Relaxed structures: P6/mmm YB2(10-11) on I4/mcm Mo5Ge3(110)

7 cells of YB2(10-11) on 3 of Mo5Ge3(110), with [2-1-1-3] along [001]; the film is strained by −2.4% and −4.5% in the plane and +1.1% along its normal. The learned potential PET-MAD placed the film on the substrate, for up to three pairs of terminations. DFT then relaxed up to 6 Å on each side of the interface, with the rest of the substrate held and the rest of the film rigid, and the same atoms of each slab alone.

The interface (84 B, 36 Ge, 60 Mo and 42 Y atoms), relaxed in r2SCAN+rVV10:
222
Lattice="4.953 0 0 -2.4765 20.8561 0 0 0 40.32" pbc="T T F"
Ge 1.234 -0.001 6.845
Ge 3.71 6.951 6.845
Ge 1.234 13.903 6.845
Ge 3.71 0.004 6.85
Ge 1.233 6.955 6.85
Ge -1.243 13.908 6.85
Ge 0.006 3.475 7.811
Ge 2.482 10.427 7.811
Ge 0.006 17.379 7.811
Mo 2.476 2.094 7.966
Mo 2.477 4.859 7.966
Mo 0 9.046 7.966
Mo 0.001 11.811 7.966
Mo 2.476 15.998 7.966
Mo 2.477 18.763 7.966
Mo -0.002 1.11 8.948
Mo 2.475 8.062 8.948
Mo -0.002 15.014 8.948
Mo 0.002 5.843 8.954
Mo 2.478 12.795 8.954
Mo 0.002 19.747 8.954
Ge 2.473 1.118 10.312
Mo 1.224 3.477 10.288
Mo 3.725 3.475 10.286
Ge 2.478 5.837 10.311
Ge -0.003 8.07 10.312
Mo 1.249 10.427 10.286
Mo 3.701 10.429 10.288
Ge 0.001 12.789 10.311
Ge 2.473 15.022 10.312
Mo -1.228 17.379 10.286
Mo 1.224 17.381 10.288
Ge 2.478 19.741 10.311
Mo -0.002 1.07 11.665
Mo 0 5.882 11.663
Mo 2.475 8.022 11.665
Mo 2.476 12.834 11.663
Mo -0.002 14.974 11.665
Mo 0 19.786 11.663
Ge 0 3.476 12.625
Ge 2.477 10.428 12.625
Ge 0 17.38 12.625
Mo 2.477 2.135 12.706
Mo 2.477 4.817 12.706
Mo 0 9.087 12.706
Mo 0 11.769 12.706
Mo 2.477 16.039 12.706
Mo 2.477 18.721 12.706
Ge 1.238 0 13.765
Ge 3.715 0 13.765
Ge 1.238 6.952 13.765
Ge 3.715 6.952 13.765
Ge -1.238 13.904 13.765
Ge 1.238 13.904 13.765
Mo 0.015 4.814 14.783
Mo 2.47 9.092 14.809
Mo -0.017 16.019 14.807
Mo 0.012 2.077 14.89
Ge 2.504 3.465 14.907
Ge 0.015 10.445 14.893
Mo 2.473 11.796 14.859
Ge 2.418 17.388 14.863
Mo -0.027 18.797 14.875
Mo 0.002 8.043 15.82
Mo 2.505 5.899 15.856
Mo -0.003 12.812 15.91
Mo 2.42 14.96 15.878
Mo 2.477 1.045 15.965
Mo 2.506 19.81 15.97
Ge 0.017 5.799 17.135
Mo -1.182 17.337 17.081
Mo 1.29 3.569 17.23
Mo 3.746 3.57 17.242
Ge 2.483 8.091 17.19
Mo 3.67 10.447 17.202
Mo 1.234 17.328 17.161
Mo 1.21 10.44 17.253
Ge 2.47 12.793 17.317
Ge -0.248 14.938 17.291
Ge -0.005 1.261 17.374
Ge 0.014 19.617 17.522
Mo 0 7.928 18.403
Mo 2.486 19.832 18.434
Mo 2.455 1.101 18.47
Mo 1.986 14.977 18.63
Mo 2.704 6.152 18.869
Mo 0.154 12.674 18.872
Ge 2.729 17.393 19.331
Ge 2.43 3.522 19.527
Ge -0.358 10.078 19.545
Mo 2.087 8.916 19.642
Mo 0.452 5.373 19.69
Mo -0.087 2.434 19.762
Mo 2.744 11.851 19.756
Mo -0.81 14.875 19.902
Mo 0.253 17.518 19.854
B 1.915 6.942 21.129
B -0.883 13.062 21.324
B 0.811 3.916 21.432
B 3.049 10.12 21.366
Y -1.301 19.761 21.432
B 4.691 1.031 21.544
Y -0.48 7.835 21.495
Y 1.638 13.894 21.624
B 0.092 16.065 21.569
B 1.086 18.944 21.562
Y 2.33 1.779 21.708
Y 3.378 4.82 21.738
Y 0.658 10.941 21.816
Y 2.644 16.796 21.903
B 0.863 5.662 22.006
B 1.992 8.687 21.987
B 3.067 11.745 22.101
B -0.162 2.652 22.179
B -0.864 14.694 22.187
B 0.14 17.652 22.247
B 1.223 20.544 22.218
B -0.148 6.054 23.614
B 0.93 9.03 23.599
B 2.679 0.061 23.694
B 3.724 3.054 23.678
B 2.02 12.065 23.68
B 3.045 14.995 23.709
B -0.876 18.012 23.718
Y 2.357 6.886 23.945
Y 1.296 3.888 24.035
Y 3.441 9.862 23.988
Y -0.442 12.862 24.046
Y 0.237 0.894 24.053
Y 0.594 15.824 24.102
Y 1.654 18.8 24.098
B 2.715 1.739 24.438
B 3.774 4.736 24.412
B -0.093 7.703 24.351
B 0.979 10.692 24.413
B 2.034 13.676 24.441
B -1.882 16.654 24.482
B -0.816 19.626 24.463
B 1.682 2.101 25.981
B 2.746 5.093 25.965
B 3.805 8.061 25.954
B -0.081 11.04 25.974
B 0.988 14.02 25.991
B 2.042 16.998 26.004
B -1.846 19.979 26
Y 4.181 2.931 26.354
Y 0.29 5.91 26.354
Y 1.351 8.89 26.354
Y 2.412 11.869 26.354
Y -1.479 14.848 26.354
Y -0.418 17.828 26.354
Y 0.643 20.807 26.354
B 0.654 0.779 26.734
B 1.715 3.758 26.734
B 2.776 6.737 26.734
B -1.115 9.717 26.734
B -0.054 12.696 26.734
B 1.007 15.676 26.734
B 2.069 18.655 26.734
B 4.553 1.14 28.294
B 0.661 4.119 28.294
B 1.723 7.099 28.294
B 2.784 10.078 28.294
B -1.107 13.058 28.294
B -0.046 16.037 28.294
B 1.015 19.017 28.294
Y 2.087 1.968 28.673
Y 3.149 4.947 28.673
Y -0.743 7.926 28.673
Y 0.318 10.906 28.673
Y 1.38 13.885 28.673
Y 2.441 16.865 28.673
Y -1.45 19.844 28.673
B 4.574 2.798 29.041
B 0.682 5.777 29.041
B 1.744 8.757 29.041
B 2.805 11.736 29.041
B -1.087 14.716 29.041
B -0.025 17.695 29.041
B 1.036 20.675 29.041
B 2.447 0.183 30.662
B 3.508 3.162 30.662
B -0.384 6.142 30.662
B 0.678 9.121 30.662
B 1.739 12.1 30.662
B 2.801 15.08 30.662
B -1.091 18.059 30.662
Y -0.031 1.012 30.934
Y 1.031 3.991 30.934
Y 2.092 6.97 30.934
Y 3.153 9.95 30.934
Y -0.738 12.929 30.934
Y 0.323 15.909 30.934
Y 1.384 18.888 30.934
B 2.494 1.832 31.383
B 3.556 4.812 31.383
B -0.336 7.791 31.383
B 0.725 10.771 31.383
B 1.787 13.75 31.383
B 2.848 16.73 31.383
B -1.044 19.709 31.383
B 1.366 2.216 32.897
B 2.427 5.195 32.897
B 3.488 8.175 32.897
B -0.403 11.154 32.897
B 0.658 14.133 32.897
B 1.719 17.113 32.897
B -2.172 20.092 32.897
B 0.325 0.898 33.4
B 1.386 3.878 33.4
B 2.447 6.857 33.4
B 3.509 9.837 33.4
B -0.383 12.816 33.4
B 0.678 15.795 33.4
B 1.74 18.775 33.4
Y 2.804 0.074 33.494
Y 3.865 3.053 33.494
Y -0.027 6.033 33.494
Y 1.035 9.012 33.494
Y 2.096 11.992 33.494
Y 3.157 14.971 33.494
Y -0.734 17.95 33.494

The strained slab of P6/mmm YB2(10-11) alone (84 B and 42 Y atoms), relaxed in r2SCAN+rVV10:
126
Lattice="4.953 0 0 -2.4765 20.8561 0 0 0 25.6" pbc="T T F"
B 4.817 1.053 6.938
Y 2.346 1.873 6.851
B 0.926 4.032 6.938
Y 3.407 4.853 6.851
B 1.987 7.012 6.938
Y -0.484 7.832 6.851
B 3.048 9.991 6.938
Y 0.577 10.812 6.851
B -0.844 12.97 6.938
Y 1.638 13.791 6.851
B 0.218 15.95 6.938
Y 2.7 16.77 6.851
B 1.279 18.929 6.938
Y -1.192 19.75 6.851
B -0.109 2.712 7.436
B 0.952 5.691 7.436
B 2.014 8.671 7.436
B 3.075 11.65 7.436
B -0.817 14.629 7.436
B 0.245 17.609 7.436
B 1.306 20.588 7.436
B 2.653 0.113 8.947
B 3.714 3.092 8.947
B -0.178 6.072 8.947
B 0.884 9.051 8.947
B 1.945 12.03 8.947
B 3.006 15.01 8.947
B -0.885 17.989 8.947
Y 0.25 0.923 9.37
Y 1.312 3.903 9.37
Y 2.373 6.882 9.37
Y 3.434 9.862 9.37
Y -0.457 12.841 9.37
Y 0.604 15.821 9.37
Y 1.665 18.8 9.37
B 2.715 1.759 9.682
B 3.776 4.738 9.682
B -0.115 7.718 9.682
B 0.946 10.697 9.682
B 2.007 13.677 9.682
B -1.884 16.656 9.682
B -0.823 19.635 9.682
B 1.664 2.115 11.275
B 2.725 5.094 11.275
B 3.786 8.073 11.275
B -0.105 11.053 11.275
B 0.956 14.032 11.275
B 2.018 17.012 11.275
B -1.874 19.991 11.275
Y 4.159 2.942 11.638
Y 0.267 5.922 11.638
Y 1.328 8.901 11.638
Y 2.39 11.881 11.638
Y -1.502 14.86 11.638
Y -0.441 17.84 11.638
Y 0.621 20.819 11.638
B 0.631 0.79 12.018
B 1.693 3.77 12.018
B 2.754 6.749 12.018
B -1.138 9.729 12.018
B -0.076 12.708 12.018
B 0.985 15.687 12.018
B 2.046 18.667 12.018
B 4.531 1.151 13.578
B 0.639 4.131 13.578
B 1.7 7.11 13.578
B 2.762 10.09 13.578
B -1.13 13.069 13.578
B -0.069 16.049 13.578
B 0.993 19.028 13.578
Y 2.065 1.979 13.957
Y 3.126 4.959 13.957
Y -0.765 7.938 13.957
Y 0.296 10.918 13.957
Y 1.357 13.897 13.957
Y 2.419 16.876 13.957
Y -1.473 19.856 13.957
B 4.551 2.809 14.325
B 0.66 5.789 14.325
B 1.721 8.768 14.325
B 2.782 11.748 14.325
B -1.109 14.727 14.325
B -0.048 17.707 14.325
B 1.013 20.686 14.325
B 2.424 0.194 15.946
B 3.486 3.174 15.946
B -0.406 6.153 15.946
B 0.655 9.133 15.946
B 1.717 12.112 15.946
B 2.778 15.091 15.946
B -1.114 18.071 15.946
Y -0.053 1.023 16.218
Y 1.008 4.003 16.218
Y 2.069 6.982 16.218
Y 3.131 9.961 16.218
Y -0.761 12.941 16.218
Y 0.3 15.92 16.218
Y 1.362 18.9 16.218
B 2.472 1.844 16.667
B 3.533 4.823 16.667
B -0.358 7.803 16.667
B 0.703 10.782 16.667
B 1.764 13.762 16.667
B 2.826 16.741 16.667
B -1.066 19.721 16.667
B 1.343 2.227 18.181
B 2.404 5.207 18.181
B 3.466 8.186 18.181
B -0.426 11.166 18.181
B 0.635 14.145 18.181
B 1.697 17.125 18.181
B -2.195 20.104 18.181
B 0.302 0.91 18.684
B 1.363 3.889 18.684
B 2.425 6.869 18.684
B 3.486 9.848 18.684
B -0.405 12.828 18.684
B 0.656 15.807 18.684
B 1.717 18.787 18.684
Y 2.781 0.085 18.778
Y 3.842 3.065 18.778
Y -0.049 6.044 18.778
Y 1.012 9.024 18.778
Y 2.074 12.003 18.778
Y 3.135 14.983 18.778
Y -0.757 17.962 18.778

The interface (84 B, 36 Ge, 60 Mo and 42 Y atoms), relaxed in r2SCAN+rVV10:
222
Lattice="4.953 0 0 -2.4765 20.8561 0 0 0 40.32" pbc="T T F"
Ge 3.707 0 6.705
Ge 1.23 6.952 6.705
Ge -1.246 13.904 6.705
Ge 0.009 3.472 7.471
Ge 2.486 10.424 7.471
Ge 0.009 17.376 7.471
Mo 2.499 2.094 7.716
Mo 2.456 4.859 7.718
Mo 0.022 9.046 7.716
Mo -0.021 11.812 7.718
Mo 2.499 15.998 7.716
Mo 2.456 18.764 7.718
Mo 0.116 1.089 8.632
Mo -0.115 5.859 8.639
Mo 2.593 8.041 8.632
Mo 2.361 12.811 8.639
Mo 0.116 14.993 8.632
Mo -0.115 19.764 8.639
Ge 2.513 1.117 10.028
Mo 1.221 3.487 9.966
Mo 3.731 3.464 9.962
Ge 2.438 5.838 10.028
Ge 0.037 8.069 10.028
Mo 1.254 10.416 9.962
Mo 3.698 10.439 9.966
Ge -0.038 12.79 10.028
Ge 2.513 15.021 10.028
Mo -1.222 17.369 9.962
Mo 1.221 17.391 9.966
Ge 2.438 19.742 10.028
Mo 0.002 1.069 11.349
Mo -0.005 5.884 11.349
Mo 2.479 8.021 11.349
Mo 2.471 12.836 11.349
Mo 0.002 14.973 11.349
Mo -0.005 19.788 11.349
Ge 0 3.476 12.319
Ge 2.477 10.428 12.319
Ge 0 17.38 12.319
Mo 2.477 2.135 12.4
Mo 2.477 4.817 12.4
Mo 0 9.087 12.4
Mo 0 11.769 12.4
Mo 2.477 16.039 12.4
Mo 2.477 18.721 12.4
Ge 1.238 0 13.46
Ge 3.715 0 13.46
Ge 1.238 6.952 13.46
Ge 3.715 6.952 13.46
Ge -1.238 13.904 13.46
Ge 1.238 13.904 13.46
Mo 0 2.135 14.519
Mo 0 4.817 14.519
Mo 2.477 9.087 14.519
Mo 2.477 11.769 14.519
Mo 0 16.039 14.519
Mo 0 18.721 14.519
Ge 2.477 3.476 14.6
Ge 0 10.428 14.6
Ge 2.477 17.38 14.6
Mo 2.481 1.079 15.635
Mo 2.486 5.872 15.553
Mo 0.007 8.018 15.553
Mo -0.022 12.845 15.583
Mo 2.46 14.943 15.604
Mo 2.466 19.821 15.58
Mo 1.24 3.479 16.877
Mo 3.76 3.478 16.879
Ge 0.006 5.847 16.924
Ge 2.541 8.053 16.917
Mo 3.683 10.426 16.927
Mo -1.207 17.401 16.88
Mo 1.261 17.412 16.895
Ge -0.037 19.73 16.913
Mo 1.219 10.382 16.973
Ge 0.007 15.074 16.992
Ge 0.019 1.158 17.072
Ge 2.375 12.682 17.057
Mo 0.128 8.094 18.235
Mo -0.158 12.839 18.232
Mo 2.503 14.929 18.173
Mo 2.513 1.023 18.309
Mo 2.441 5.83 18.252
Mo 2.382 19.751 18.286
Ge 2.545 3.417 19.134
Mo 0.098 4.68 19.241
Ge 2.653 17.285 19.198
Mo 2.461 9.02 19.326
Ge -0.208 10.499 19.308
Mo 0.073 18.783 19.291
Mo 0.219 16.277 19.43
Mo 0.049 2.249 19.702
Mo 2.142 11.518 19.771
Ge 3.899 6.875 20.022
Ge 0.977 13.979 20.163
Ge -1.357 20.646 20.242
B 0.007 4.102 21.57
Y 1.428 6.301 21.617
B 2.74 10.01 21.587
Y -1.722 15.152 21.625
B -0.303 19.004 21.644
Y 3.596 0.297 21.721
B 0.693 15.963 21.668
B 1.071 1.174 21.767
Y 2.54 3.298 21.822
Y 0.343 9.176 21.755
Y -0.585 12.168 21.783
B 1.873 12.975 21.751
Y 2.19 18.195 21.754
B 3.853 7.047 21.963
B 0.025 2.449 22.254
B 1.83 11.341 22.279
B -0.298 17.321 22.294
B 2.825 8.401 22.4
B 0.77 14.323 22.415
B -1.369 20.323 22.43
B 3.892 5.405 22.46
B 3.924 2.07 23.818
B 1.78 8.037 23.836
B 0.73 10.979 23.812
B -0.297 13.968 23.828
B -1.369 16.947 23.783
B 2.515 19.946 23.829
B 2.864 5.044 23.856
Y 1.5 1.256 24.21
Y 0.438 4.229 24.171
Y 3.253 10.197 24.187
Y 2.225 13.148 24.204
Y 1.158 16.14 24.168
Y 0.081 19.12 24.174
Y -0.627 7.216 24.271
B -1.322 15.305 24.545
B 3.973 0.422 24.563
B 2.906 3.391 24.581
B 1.844 6.377 24.597
B 0.771 9.359 24.573
B -0.261 12.327 24.564
B 2.561 18.287 24.555
B 2.923 0.059 26.131
B 1.856 3.037 26.138
B 0.806 6.014 26.145
B -0.262 9.013 26.15
B -1.32 11.968 26.136
B 2.569 14.953 26.132
B 1.509 17.932 26.134
Y 4.353 2.209 26.502
Y 3.292 5.189 26.502
Y 2.23 8.168 26.502
Y 1.169 11.148 26.502
Y 0.108 14.127 26.502
Y -0.954 17.107 26.502
Y -2.015 20.086 26.502
B 1.887 1.382 26.883
B 0.826 4.361 26.883
B -0.236 7.341 26.883
B 3.656 10.32 26.883
B 2.594 13.3 26.883
B 1.533 16.279 26.883
B 0.472 19.259 26.883
B 0.833 1.021 28.443
B -0.228 4 28.443
B 3.664 6.98 28.443
B 2.602 9.959 28.443
B 1.541 12.938 28.443
B 0.48 15.918 28.443
B -0.582 18.897 28.443
Y 3.32 0.193 28.822
Y 2.259 3.172 28.822
Y 1.198 6.152 28.822
Y 0.136 9.131 28.822
Y -0.925 12.111 28.822
Y 2.967 15.09 28.822
Y 1.905 18.07 28.822
B -0.207 2.342 29.19
B 3.684 5.321 29.19
B 2.623 8.301 29.19
B 1.561 11.28 29.19
B 0.5 14.26 29.19
B -0.561 17.239 29.19
B -1.623 20.219 29.19
B 3.68 1.978 30.811
B 2.619 4.957 30.811
B 1.557 7.937 30.811
B 0.496 10.916 30.811
B -0.566 13.896 30.811
B -1.627 16.875 30.811
B 2.265 19.855 30.811
Y 1.202 1.149 31.083
Y 0.141 4.128 31.083
Y 4.033 7.108 31.083
Y 2.971 10.087 31.083
Y 1.91 13.067 31.083
Y 0.849 16.046 31.083
Y -0.213 19.026 31.083
B 3.728 0.328 31.532
B 2.666 3.308 31.532
B 1.605 6.287 31.532
B 0.543 9.267 31.532
B -0.518 12.246 31.532
B -1.579 15.225 31.532
B 2.312 18.205 31.532
B 1.537 2.924 33.046
B 0.476 5.904 33.046
B -0.585 8.883 33.046
B 3.306 11.863 33.046
B 2.245 14.842 33.046
B 1.184 17.822 33.046
B 0.122 20.801 33.046
B 1.558 1.262 33.548
B 0.496 4.242 33.548
B -0.565 7.221 33.548
B 3.327 10.201 33.548
B 2.265 13.18 33.548
B 1.204 16.16 33.548
B 0.143 19.139 33.548
Y 4.037 2.087 33.642
Y 2.975 5.066 33.642
Y 1.914 8.046 33.642
Y 0.853 11.025 33.642
Y -0.209 14.005 33.642
Y -1.27 16.984 33.642
Y -2.331 19.963 33.642

The interface (84 B, 36 Ge, 60 Mo and 42 Y atoms), relaxed in r2SCAN+rVV10:
222
Lattice="4.953 0 0 -2.4765 20.8561 0 0 0 40.32" pbc="T T F"
Ge 0.007 3.475 6.783
Ge 2.484 10.427 6.783
Ge 0.007 17.379 6.783
Mo 2.48 2.276 7.063
Mo 2.482 4.679 7.064
Mo 0.003 9.228 7.063
Mo 0.006 11.631 7.064
Mo 2.48 16.18 7.063
Mo 2.482 18.583 7.064
Mo 0.002 1.153 7.96
Mo 0.003 5.801 7.964
Mo 2.479 8.105 7.96
Mo 2.479 12.754 7.964
Mo 0.002 15.057 7.96
Mo 0.003 19.706 7.964
Mo 1.224 3.477 9.245
Mo 3.724 3.475 9.246
Mo 1.247 10.427 9.246
Mo 3.701 10.429 9.245
Mo -1.229 17.379 9.246
Mo 1.224 17.381 9.245
Ge 2.473 1.099 9.272
Ge 2.476 5.855 9.272
Ge -0.004 8.051 9.272
Ge 0 12.807 9.272
Ge 2.472 15.003 9.272
Ge 2.476 19.759 9.272
Mo -0.002 1.083 10.603
Mo 0.001 5.869 10.601
Mo 2.474 8.035 10.603
Mo 2.477 12.821 10.601
Mo -0.002 14.987 10.603
Mo 0.001 19.773 10.601
Ge -0.001 3.477 11.606
Ge 2.475 10.429 11.606
Ge -0.001 17.381 11.606
Mo 2.477 2.139 11.653
Mo 2.477 4.812 11.654
Mo 0 9.091 11.653
Mo 0 11.764 11.654
Mo 2.477 16.043 11.653
Mo 2.477 18.716 11.654
Ge 1.238 0 12.729
Ge 3.715 0 12.729
Ge 1.238 6.952 12.729
Ge 3.715 6.952 12.729
Ge -1.238 13.904 12.729
Ge 1.238 13.904 12.729
Mo 0 2.135 13.788
Mo 0 4.817 13.788
Mo 2.477 9.087 13.788
Mo 2.477 11.769 13.788
Mo 0 16.039 13.788
Mo 0 18.721 13.788
Ge 2.477 3.476 13.87
Ge 0 10.428 13.87
Ge 2.477 17.38 13.87
Mo 2.488 1.085 14.84
Mo 2.468 5.844 14.837
Mo 0.014 7.982 14.811
Mo -0.012 12.832 14.813
Mo 2.475 14.944 14.822
Mo 2.469 19.819 14.824
Ge 2.501 8.022 16.109
Ge 0.024 1.173 16.244
Mo -1.218 10.414 16.197
Mo 1.241 10.406 16.194
Ge 0.003 15.028 16.166
Mo -1.25 17.372 16.194
Mo 1.24 17.372 16.19
Ge -0.022 19.745 16.159
Mo 1.249 3.478 16.286
Mo 3.715 3.494 16.271
Ge -0.017 5.788 16.266
Ge 2.46 12.692 16.314
Mo 0.06 8.097 17.432
Mo 2.496 15.007 17.42
Mo 2.425 19.693 17.418
Mo 2.535 1.14 17.535
Mo -0.038 12.765 17.451
Mo 2.413 5.87 17.612
Mo 2.555 9.174 18.343
Mo 0.039 16.079 18.533
Mo -0.037 18.593 18.46
Ge 2.483 17.314 18.622
Ge 2.533 3.512 18.714
Ge 0.045 10.453 18.729
Mo -0.101 2.097 18.758
Mo 0.169 4.928 18.831
Mo 2.515 11.438 19.148
Ge -1.234 20.8 19.343
Ge 3.767 7.055 19.427
Ge 1.244 13.789 19.364
Ge -1.238 14.081 19.623
Ge 1.208 20.66 19.613
Ge 1.254 7.407 19.688
Y 1.935 18.072 21.428
Y 1.54 3.047 21.486
Y 3.669 9.048 21.493
B 2.288 11.231 21.487
Y -0.104 12.04 21.482
B 0.106 5.188 21.593
B -0.574 17.224 21.619
B 4.008 2.279 21.651
Y 2.633 5.946 21.713
B 1.144 8.148 21.683
B -1.629 14.224 21.689
B 0.479 20.237 21.667
Y 0.89 15.089 21.764
Y 0.506 0.173 21.922
B 1.248 9.846 22.232
B -0.52 18.845 22.237
B 3 0.997 22.34
B 4.072 3.886 22.277
B 0.14 6.872 22.336
B 2.34 12.87 22.289
B -1.578 15.894 22.275
B 0.205 10.234 23.695
B 1.27 13.211 23.728
B 2.34 16.238 23.747
B -1.571 19.17 23.742
B 1.962 1.338 23.787
B 3.02 4.254 23.763
B 4.07 7.245 23.756
Y 0.574 5.077 24.114
Y 1.657 8.069 24.137
Y 2.713 11.046 24.063
Y -1.163 14.04 24.132
Y -0.09 17.032 24.144
Y 0.933 19.992 24.142
Y 4.485 2.127 24.185
B 2.008 2.955 24.541
B 3.046 5.92 24.51
B -0.829 8.906 24.482
B 0.24 11.881 24.47
B 1.303 14.879 24.495
B 2.379 17.855 24.507
B -1.539 20.832 24.535
B 4.832 0.327 26.077
B 0.948 3.318 26.075
B 1.999 6.284 26.071
B 3.065 9.279 26.06
B -0.827 12.243 26.058
B 0.234 15.234 26.068
B 1.307 18.214 26.072
Y 2.371 1.162 26.434
Y 3.433 4.142 26.434
Y -0.459 7.121 26.434
Y 0.603 10.101 26.434
Y 1.664 13.08 26.434
Y 2.725 16.059 26.434
Y -1.166 19.039 26.434
B -0.095 1.99 26.815
B 0.967 4.969 26.815
B 2.028 7.948 26.815
B 3.089 10.928 26.815
B -0.802 13.907 26.815
B 0.259 16.887 26.815
B 1.321 19.866 26.815
B 3.805 2.351 28.375
B -0.087 5.33 28.375
B 0.974 8.31 28.375
B 2.036 11.289 28.375
B 3.097 14.269 28.375
B -0.794 17.248 28.375
B 0.267 20.227 28.375
Y 0.278 0.199 28.754
Y 1.339 3.179 28.754
Y 2.4 6.158 28.754
Y 3.462 9.137 28.754
Y -0.43 12.117 28.754
Y 0.631 15.096 28.754
Y 1.693 18.076 28.754
B 2.764 1.029 29.121
B 3.825 4.009 29.121
B -0.066 6.988 29.121
B 0.995 9.968 29.121
B 2.057 12.947 29.121
B -1.835 15.927 29.121
B -0.774 18.906 29.121
B 1.698 1.394 30.742
B 2.76 4.373 30.742
B 3.821 7.353 30.742
B -0.071 10.332 30.742
B 0.991 13.311 30.742
B 2.052 16.291 30.742
B -1.839 19.27 30.742
Y 4.174 2.222 31.015
Y 0.282 5.202 31.015
Y 1.344 8.181 31.015
Y 2.405 11.161 31.015
Y -1.487 14.14 31.015
Y -0.425 17.12 31.015
Y 0.636 20.099 31.015
B 0.685 0.064 31.463
B 1.746 3.043 31.463
B 2.807 6.023 31.463
B 3.869 9.002 31.463
B -0.023 11.982 31.463
B 1.038 14.961 31.463
B 2.1 17.941 31.463
B 4.509 0.447 32.977
B 0.617 3.427 32.977
B 1.679 6.406 32.977
B 2.74 9.386 32.977
B -1.152 12.365 32.977
B -0.09 15.344 32.977
B 0.971 18.324 32.977
B 4.529 2.109 33.48
B 0.638 5.089 33.48
B 1.699 8.068 33.48
B 2.76 11.048 33.48
B -1.131 14.027 33.48
B -0.07 17.006 33.48
B 0.992 19.986 33.48
Y 2.055 1.285 33.574
Y 3.117 4.264 33.574
Y -0.775 7.244 33.574
Y 0.286 10.223 33.574
Y 1.348 13.202 33.574
Y 2.409 16.182 33.574
Y -1.483 19.161 33.574
